Relaxed structures from a DFT study of the ligand transfer O* + NbCl5 → O-NbCl4* + Cl*, which hands Cl to a top Hf atom (originally bonded to 5 O) on bare amorphous HfO2

They can include metastable forms and reference structures, such as a clean host or a free molecule. Learned potentials proposed many of the starting structures, and made any amorphous part.

A slab (Cl5H6Hf28NbO59), relaxed in r2SCAN+rVV10 with the first 49 atoms held:
99
Lattice="11.0452 0 0 -0.3012 10.8186 0 0 0 30" pbc="T T F"
H 3.936 6.808 6
O 4.147 7.473 6.655
H 0.503 1.544 7.021
H 2.618 3.776 7.005
O 1.034 0.885 7.479
O 1.971 3.436 7.627
H 6.892 8.544 7.691
O 1.544 9.102 7.87
O 9.528 8.735 8.066
Hf 3.057 7.979 8.209
H 4.377 10.627 8.22
O 2.018 6.307 8.3
O 4.565 9.685 8.312
O 6.901 8.257 8.61
Hf -0.088 9.996 8.559
O 10.165 4.413 8.75
Hf 2.333 1.742 8.914
O 4.261 1.958 8.916
Hf 1.026 4.792 8.981
H 6.879 6.044 8.958
O 9.872 0.572 9.287
O 6.962 5.309 9.578
O 7.571 2.533 9.751
Hf 8.725 8.243 9.782
O 1.72 0.124 9.932
Hf 5.617 9.168 10.042
O 1.548 3.061 10.13
Hf 8.717 4.309 10.109
O 3.958 7.954 10.117
Hf 5.618 2.347 10.356
O 9.403 6.454 10.389
O 10.53 9.066 10.431
O 5.564 0.263 10.567
Hf 8.797 1.012 10.78
O 7.66 9.826 10.836
O 0.983 5.385 10.872
O 5.046 4.194 10.951
O 6.887 7.56 10.973
O 9.74 2.813 11.216
Hf 6.206 5.764 11.69
O 1.466 8.172 11.661
Hf 0.733 10.249 11.7
Hf -0.152 6.857 11.828
Hf 0.517 3.438 11.92
O 7.726 4.499 11.956
O 4.279 2.079 12.061
O 6.846 1.814 12.203
Hf 3.387 7.977 12.179
O 5.192 9.052 12.168
O 9.954 0.181 12.276
O 4.167 6.138 12.322
O 1 1.486 12.357
O 2.828 10.223 12.534
O 10.34 5.092 12.641
Hf 5.16 0.317 12.677
Hf 3.989 3.971 12.727
Hf 7.369 8.715 12.752
O 9.427 8.078 12.859
O 2.019 4.146 13.139
O 6.753 6.892 13.424
O 5.75 4.419 13.636
O 6.69 10.444 13.568
Hf 7.429 3.103 13.658
O 0.449 9.875 13.722
Hf 10.746 1.045 14.012
O -0.072 3.128 14.144
O 0.487 6.896 14.078
O 2.955 8.102 14.2
O 8.765 1.669 14.396
O 3.789 2.91 14.502
O 4.511 0.213 14.61
Hf 10.378 5.158 14.631
O 8.388 4.7 14.689
Hf 2.305 10.131 14.651
Hf 10.19 8.541 14.785
O 7.953 8.664 14.918
O 1.544 1.248 15.041
Hf 1.92 3.274 14.995
O 6.297 2.44 15.218
Hf 7.534 6.488 15.218
Hf 7.677 10.787 15.261
O 3.395 5.246 15.391
O 9.699 10.443 15.416
Hf 2.098 6.758 15.547
O 9.531 6.782 15.681
Hf 5.072 4.099 15.763
O 0.925 4.892 15.816
O 1.2 8.815 15.985
O 6.255 5.628 16.342
Hf 4.96 0.99 16.486
O 2.849 10.618 16.601
O 6.735 0.154 16.709
Cl 4 7.848 17.035
O 4.446 2.796 17.102
Cl 1.147 6.923 17.926
Nb 2.143 9.361 17.864
Cl 0.254 10.591 18.307
Cl 4.161 10.778 18.853
Cl 2.308 8.747 20.104

A slab (Cl5H6Hf28NbO59), relaxed in r2SCAN+rVV10 with the first 49 atoms held:
99
Lattice="11.0452 0 0 -0.3012 10.8186 0 0 0 30" pbc="T T F"
H 3.936 6.808 6
O 4.147 7.473 6.655
H 0.503 1.544 7.021
H 2.618 3.776 7.005
O 1.034 0.885 7.479
O 1.971 3.436 7.627
H 6.892 8.544 7.691
O 1.544 9.102 7.87
O 9.528 8.735 8.066
Hf 3.057 7.979 8.209
H 4.377 10.627 8.22
O 2.018 6.307 8.3
O 4.565 9.685 8.312
O 6.901 8.257 8.61
Hf -0.088 9.996 8.559
O 10.165 4.413 8.75
Hf 2.333 1.742 8.914
O 4.261 1.958 8.916
Hf 1.026 4.792 8.981
H 6.879 6.044 8.958
O 9.872 0.572 9.287
O 6.962 5.309 9.578
O 7.571 2.533 9.751
Hf 8.725 8.243 9.782
O 1.72 0.124 9.932
Hf 5.617 9.168 10.042
O 1.548 3.061 10.13
Hf 8.717 4.309 10.109
O 3.958 7.954 10.117
Hf 5.618 2.347 10.356
O 9.403 6.454 10.389
O 10.53 9.066 10.431
O 5.564 0.263 10.567
Hf 8.797 1.012 10.78
O 7.66 9.826 10.836
O 0.983 5.385 10.872
O 5.046 4.194 10.951
O 6.887 7.56 10.973
O 9.74 2.813 11.216
Hf 6.206 5.764 11.69
O 1.466 8.172 11.661
Hf 0.733 10.249 11.7
Hf -0.152 6.857 11.828
Hf 0.517 3.438 11.92
O 7.726 4.499 11.956
O 4.279 2.079 12.061
O 6.846 1.814 12.203
Hf 3.387 7.977 12.179
O 5.192 9.052 12.168
O 9.955 0.188 12.283
O 4.155 6.142 12.309
O 1.006 1.494 12.377
O 10.312 5.053 12.609
O 2.818 10.204 12.583
Hf 5.137 0.304 12.677
Hf 3.968 3.978 12.713
O 9.429 8.083 12.837
Hf 7.382 8.714 12.754
O 1.998 4.145 13.161
O 6.769 6.889 13.426
Hf 7.424 3.12 13.639
O 5.741 4.438 13.606
O 6.67 10.439 13.579
O 0.467 9.924 13.715
O 0.498 6.826 13.95
Hf 10.756 1.045 14.02
O -0.054 3.113 14.195
O 3.047 8.121 14.248
O 8.752 1.667 14.382
O 3.786 2.933 14.483
O 4.46 0.26 14.608
Hf 10.379 5.125 14.596
O 8.394 4.705 14.672
Hf 2.284 10.1 14.743
Hf 10.255 8.558 14.793
O 7.957 8.666 14.933
Hf 1.938 3.269 15.032
O 1.578 1.226 15.117
O 6.262 2.518 15.218
Hf 7.577 6.522 15.219
O 3.434 5.357 15.295
Hf 7.697 10.774 15.253
Hf 2.023 6.792 15.422
O 9.718 10.456 15.425
O 9.585 6.771 15.647
Hf 5.052 4.232 15.723
O 0.942 4.935 15.818
O 1.032 8.642 15.8
Hf 5.018 1.168 16.362
O 6.327 5.631 16.355
O 6.77 0.314 16.677
O 3.097 10.442 16.744
O 4.332 2.927 17.018
Cl 5.063 8.288 17.186
Cl 2.286 6.975 17.938
Nb 3.252 9.359 18.293
Cl 4.768 0.548 18.958
Cl 1.102 9.833 18.959
Cl 3.955 8.654 20.39

A slab (Cl5H6Hf28NbO59), relaxed in r2SCAN+rVV10 with the first 49 atoms held:
99
Lattice="11.0452 0 0 -0.3012 10.8186 0 0 0 30" pbc="T T F"
H 3.936 6.808 6
O 4.147 7.473 6.655
H 0.503 1.544 7.021
H 2.618 3.776 7.005
O 1.034 0.885 7.479
O 1.971 3.436 7.627
H 6.892 8.544 7.691
O 1.544 9.102 7.87
O 9.528 8.735 8.066
Hf 3.057 7.979 8.209
H 4.377 10.627 8.22
O 2.018 6.307 8.3
O 4.565 9.685 8.312
O 6.901 8.257 8.61
Hf -0.088 9.996 8.559
O 10.165 4.413 8.75
Hf 2.333 1.742 8.914
O 4.261 1.958 8.916
Hf 1.026 4.792 8.981
H 6.879 6.044 8.958
O 9.872 0.572 9.287
O 6.962 5.309 9.578
O 7.571 2.533 9.751
Hf 8.725 8.243 9.782
O 1.72 0.124 9.932
Hf 5.617 9.168 10.042
O 1.548 3.061 10.13
Hf 8.717 4.309 10.109
O 3.958 7.954 10.117
Hf 5.618 2.347 10.356
O 9.403 6.454 10.389
O 10.53 9.066 10.431
O 5.564 0.263 10.567
Hf 8.797 1.012 10.78
O 7.66 9.826 10.836
O 0.983 5.385 10.872
O 5.046 4.194 10.951
O 6.887 7.56 10.973
O 9.74 2.813 11.216
Hf 6.206 5.764 11.69
O 1.466 8.172 11.661
Hf 0.733 10.249 11.7
Hf -0.152 6.857 11.828
Hf 0.517 3.438 11.92
O 7.726 4.499 11.956
O 4.279 2.079 12.061
O 6.846 1.814 12.203
Hf 3.387 7.977 12.179
O 5.192 9.052 12.168
O 9.901 0.185 12.315
O 4.148 6.141 12.309
O 0.958 1.484 12.372
O 2.8 10.209 12.531
Hf 5.212 0.319 12.646
Hf 3.975 3.962 12.729
O 10.336 5.071 12.65
Hf 7.373 8.723 12.745
O 9.461 8.073 12.752
O 1.995 4.109 13.162
O 6.766 6.912 13.483
O 5.734 4.42 13.604
Hf 7.444 3.141 13.685
O 0.449 9.893 13.718
O 6.632 10.425 13.674
Hf 10.678 1.032 14.041
O 0.49 6.901 14.013
O 10.937 3.107 14.215
O 3.01 8.144 14.238
O 4.439 0.258 14.523
O 8.674 1.605 14.481
O 3.757 2.874 14.523
Hf 10.33 5.149 14.634
Hf 2.304 10.163 14.637
O 8.367 4.71 14.748
Hf 10.187 8.557 14.717
O 8.101 8.721 14.697
O 1.556 1.219 15.046
Hf 1.887 3.252 15.018
O 6.216 2.553 15.208
O 3.421 5.338 15.159
Hf 7.518 6.659 15.379
Hf 2.092 6.756 15.404
Hf 7.647 10.671 15.398
O 9.716 10.446 15.468
O 9.567 6.809 15.638
Hf 5.03 4.23 15.734
O 0.944 4.95 15.822
O 1.109 8.808 15.968
Hf 4.918 1.235 16.219
O 6.254 5.591 16.368
O 6.579 0.384 16.701
O 2.955 10.515 16.694
O 4.306 2.928 17.064
Cl 7.132 8.367 17.211
Cl 3.036 7.311 17.606
Nb 1.652 9.612 17.781
Cl 0.727 0.71 18.086
Cl -0.103 8.285 18.607
Cl 2.877 9.727 19.714

A slab (Cl5H6Hf28NbO59), relaxed in r2SCAN+rVV10 with the first 49 atoms held:
99
Lattice="11.0452 0 0 -0.3012 10.8186 0 0 0 30" pbc="T T F"
H 3.936 6.808 6
O 4.147 7.473 6.655
H 0.503 1.544 7.021
H 2.618 3.776 7.005
O 1.034 0.885 7.479
O 1.971 3.436 7.627
H 6.892 8.544 7.691
O 1.544 9.102 7.87
O 9.528 8.735 8.066
Hf 3.057 7.979 8.209
H 4.377 10.627 8.22
O 2.018 6.307 8.3
O 4.565 9.685 8.312
O 6.901 8.257 8.61
Hf -0.088 9.996 8.559
O 10.165 4.413 8.75
Hf 2.333 1.742 8.914
O 4.261 1.958 8.916
Hf 1.026 4.792 8.981
H 6.879 6.044 8.958
O 9.872 0.572 9.287
O 6.962 5.309 9.578
O 7.571 2.533 9.751
Hf 8.725 8.243 9.782
O 1.72 0.124 9.932
Hf 5.617 9.168 10.042
O 1.548 3.061 10.13
Hf 8.717 4.309 10.109
O 3.958 7.954 10.117
Hf 5.618 2.347 10.356
O 9.403 6.454 10.389
O 10.53 9.066 10.431
O 5.564 0.263 10.567
Hf 8.797 1.012 10.78
O 7.66 9.826 10.836
O 0.983 5.385 10.872
O 5.046 4.194 10.951
O 6.887 7.56 10.973
O 9.74 2.813 11.216
Hf 6.206 5.764 11.69
O 1.466 8.172 11.661
Hf 0.733 10.249 11.7
Hf -0.152 6.857 11.828
Hf 0.517 3.438 11.92
O 7.726 4.499 11.956
O 4.279 2.079 12.061
O 6.846 1.814 12.203
Hf 3.387 7.977 12.179
O 5.192 9.052 12.168
O 9.944 0.187 12.286
O 4.161 6.141 12.333
O 0.993 1.492 12.36
O 2.812 10.205 12.543
O 10.339 5.081 12.645
Hf 5.207 0.322 12.653
Hf 3.977 3.96 12.733
O 9.444 8.088 12.787
Hf 7.379 8.71 12.762
O 2.003 4.154 13.163
O 6.819 6.863 13.433
O 5.726 4.403 13.648
O 6.673 10.452 13.6
Hf 7.432 3.138 13.661
O 0.45 9.882 13.716
Hf 10.727 1.04 14.015
O 0.45 6.906 14.059
O -0.08 3.116 14.183
O 2.958 8.112 14.232
O 8.733 1.656 14.405
O 3.741 2.895 14.513
O 4.461 0.22 14.554
Hf 10.304 5.159 14.633
Hf 2.31 10.142 14.638
O 8.37 4.672 14.683
Hf 10.158 8.553 14.751
O 8.072 8.749 14.806
O 1.578 1.213 15.028
Hf 1.881 3.264 15.013
O 6.216 2.386 15.161
Hf 7.406 6.59 15.346
Hf 7.681 10.778 15.298
O 3.432 5.297 15.358
Hf 2.089 6.728 15.443
O 9.72 10.486 15.441
O 9.454 6.798 15.645
Hf 5.05 4.094 15.78
O 0.912 4.944 15.82
O 1.085 8.831 15.966
Cl 5.648 8.12 16.214
Hf 5.019 1.064 16.297
O 6.435 5.291 16.419
O 2.957 10.455 16.73
O 6.739 0.291 16.77
O 4.414 2.75 17.105
Cl 2.564 7.195 17.807
Nb 1.548 9.669 17.761
Cl 0.87 0.927 18.048
Cl 10.525 8.689 18.401
Cl 2.631 9.653 19.78

A slab (Cl5H6Hf28NbO59), relaxed in r2SCAN+rVV10 with the first 49 atoms held:
99
Lattice="11.0452 0 0 -0.3012 10.8186 0 0 0 30" pbc="T T F"
H 3.936 6.808 6
O 4.147 7.473 6.655
H 0.503 1.544 7.021
H 2.618 3.776 7.005
O 1.034 0.885 7.479
O 1.971 3.436 7.627
H 6.892 8.544 7.691
O 1.544 9.102 7.87
O 9.528 8.735 8.066
Hf 3.057 7.979 8.209
H 4.377 10.627 8.22
O 2.018 6.307 8.3
O 4.565 9.685 8.312
O 6.901 8.257 8.61
Hf -0.088 9.996 8.559
O 10.165 4.413 8.75
Hf 2.333 1.742 8.914
O 4.261 1.958 8.916
Hf 1.026 4.792 8.981
H 6.879 6.044 8.958
O 9.872 0.572 9.287
O 6.962 5.309 9.578
O 7.571 2.533 9.751
Hf 8.725 8.243 9.782
O 1.72 0.124 9.932
Hf 5.617 9.168 10.042
O 1.548 3.061 10.13
Hf 8.717 4.309 10.109
O 3.958 7.954 10.117
Hf 5.618 2.347 10.356
O 9.403 6.454 10.389
O 10.53 9.066 10.431
O 5.564 0.263 10.567
Hf 8.797 1.012 10.78
O 7.66 9.826 10.836
O 0.983 5.385 10.872
O 5.046 4.194 10.951
O 6.887 7.56 10.973
O 9.74 2.813 11.216
Hf 6.206 5.764 11.69
O 1.466 8.172 11.661
Hf 0.733 10.249 11.7
Hf -0.152 6.857 11.828
Hf 0.517 3.438 11.92
O 7.726 4.499 11.956
O 4.279 2.079 12.061
O 6.846 1.814 12.203
Hf 3.387 7.977 12.179
O 5.192 9.052 12.168
O 10.027 0.177 12.238
O 1.053 1.493 12.374
O 4.165 6.153 12.364
O 2.861 10.232 12.522
O 10.334 5.075 12.645
Hf 5.231 0.356 12.692
Hf 4 3.961 12.739
O 9.41 8.072 12.778
Hf 7.358 8.694 12.776
O 2.019 4.182 13.144
O 6.792 6.834 13.433
O 6.698 10.481 13.534
Hf 7.535 3.136 13.595
O 5.754 4.328 13.646
O 0.462 9.841 13.763
Hf 10.777 1.029 14.008
O 0.418 6.893 14.089
O -0.029 3.124 14.171
O 8.856 1.694 14.27
O 2.838 8.12 14.255
O 3.757 2.799 14.44
Hf 2.354 10.228 14.53
Hf 10.301 5.177 14.641
O 4.545 0.18 14.692
O 8.376 4.671 14.691
Hf 10.048 8.538 14.763
O 7.989 8.791 14.806
Hf 1.923 3.276 14.984
O 1.609 1.208 15.061
O 6.507 2.269 15.098
Hf 7.937 0.104 15.232
Hf 7.304 6.466 15.349
O 3.418 5.065 15.355
Hf 2.181 6.556 15.409
O 9.657 10.509 15.405
O 9.348 6.786 15.644
Hf 5.18 3.649 15.729
O 0.901 4.927 15.839
Cl 5.514 8.007 16.177
O 6.328 5.121 16.36
O 0.535 8.607 16.396
O 2.799 9.988 16.517
O 6.796 0.116 16.815
Hf 4.882 0.399 16.76
O 4.492 2.268 17.028
Cl 2.726 7.071 17.733
Nb 1.485 9.372 17.765
Cl 0.673 0.534 18.043
Cl 3.733 10.323 19.029
Cl 0.8 8.56 19.821

A slab (Cl5H6Hf28NbO59), relaxed in r2SCAN+rVV10 with the first 49 atoms held:
99
Lattice="11.0452 0 0 -0.3012 10.8186 0 0 0 30" pbc="T T F"
H 3.936 6.808 6
O 4.147 7.473 6.655
H 0.503 1.544 7.021
H 2.618 3.776 7.005
O 1.034 0.885 7.479
O 1.971 3.436 7.627
H 6.892 8.544 7.691
O 1.544 9.102 7.87
O 9.528 8.735 8.066
Hf 3.057 7.979 8.209
H 4.377 10.627 8.22
O 2.018 6.307 8.3
O 4.565 9.685 8.312
O 6.901 8.257 8.61
Hf -0.088 9.996 8.559
O 10.165 4.413 8.75
Hf 2.333 1.742 8.914
O 4.261 1.958 8.916
Hf 1.026 4.792 8.981
H 6.879 6.044 8.958
O 9.872 0.572 9.287
O 6.962 5.309 9.578
O 7.571 2.533 9.751
Hf 8.725 8.243 9.782
O 1.72 0.124 9.932
Hf 5.617 9.168 10.042
O 1.548 3.061 10.13
Hf 8.717 4.309 10.109
O 3.958 7.954 10.117
Hf 5.618 2.347 10.356
O 9.403 6.454 10.389
O 10.53 9.066 10.431
O 5.564 0.263 10.567
Hf 8.797 1.012 10.78
O 7.66 9.826 10.836
O 0.983 5.385 10.872
O 5.046 4.194 10.951
O 6.887 7.56 10.973
O 9.74 2.813 11.216
Hf 6.206 5.764 11.69
O 1.466 8.172 11.661
Hf 0.733 10.249 11.7
Hf -0.152 6.857 11.828
Hf 0.517 3.438 11.92
O 7.726 4.499 11.956
O 4.279 2.079 12.061
O 6.846 1.814 12.203
Hf 3.387 7.977 12.179
O 5.192 9.052 12.168
O 9.899 0.191 12.32
O 4.172 6.156 12.259
O 0.956 1.474 12.374
O 10.33 5.036 12.627
O 2.804 10.217 12.569
Hf 5.111 0.3 12.656
Hf 3.95 3.997 12.717
Hf 7.387 8.725 12.74
O 9.424 8.083 12.836
O 1.997 4.009 13.175
O 6.787 6.895 13.411
Hf 7.427 3.166 13.637
O 5.762 4.463 13.601
O 6.651 10.436 13.58
O 0.46 9.921 13.712
O 0.497 6.831 13.928
Hf 10.738 1.065 14.038
O 3.087 8.157 14.23
O -0.059 3.098 14.302
O 8.68 1.671 14.419
O 3.904 2.828 14.403
O 4.439 0.208 14.627
Hf 10.453 5.107 14.618
O 8.428 4.711 14.673
Hf 2.255 10.064 14.731
O 3.456 5.375 14.818
Hf 10.265 8.543 14.787
O 7.955 8.654 14.939
O 1.605 1.203 15.103
Hf 2.081 3.211 15.143
Hf 7.619 6.534 15.188
Hf 7.664 10.756 15.253
O 6.262 2.759 15.403
Hf 2.105 6.789 15.415
O 9.709 10.451 15.425
Hf 4.974 4.437 15.653
O 9.62 6.767 15.665
O 1.064 4.961 15.81
O 1.056 8.615 15.775
Hf 4.936 1.412 16.156
O 6.247 5.823 16.319
O 6.574 0.332 16.516
O 3.765 3.171 16.714
O 2.889 10.616 16.839
Cl 3.158 6.97 17.557
Nb 2.636 0.049 18.537
Cl 0.327 9.771 18.512
Cl 4.814 1.278 18.791
Cl 1.612 2.083 18.813
Cl 3.145 9.559 20.225
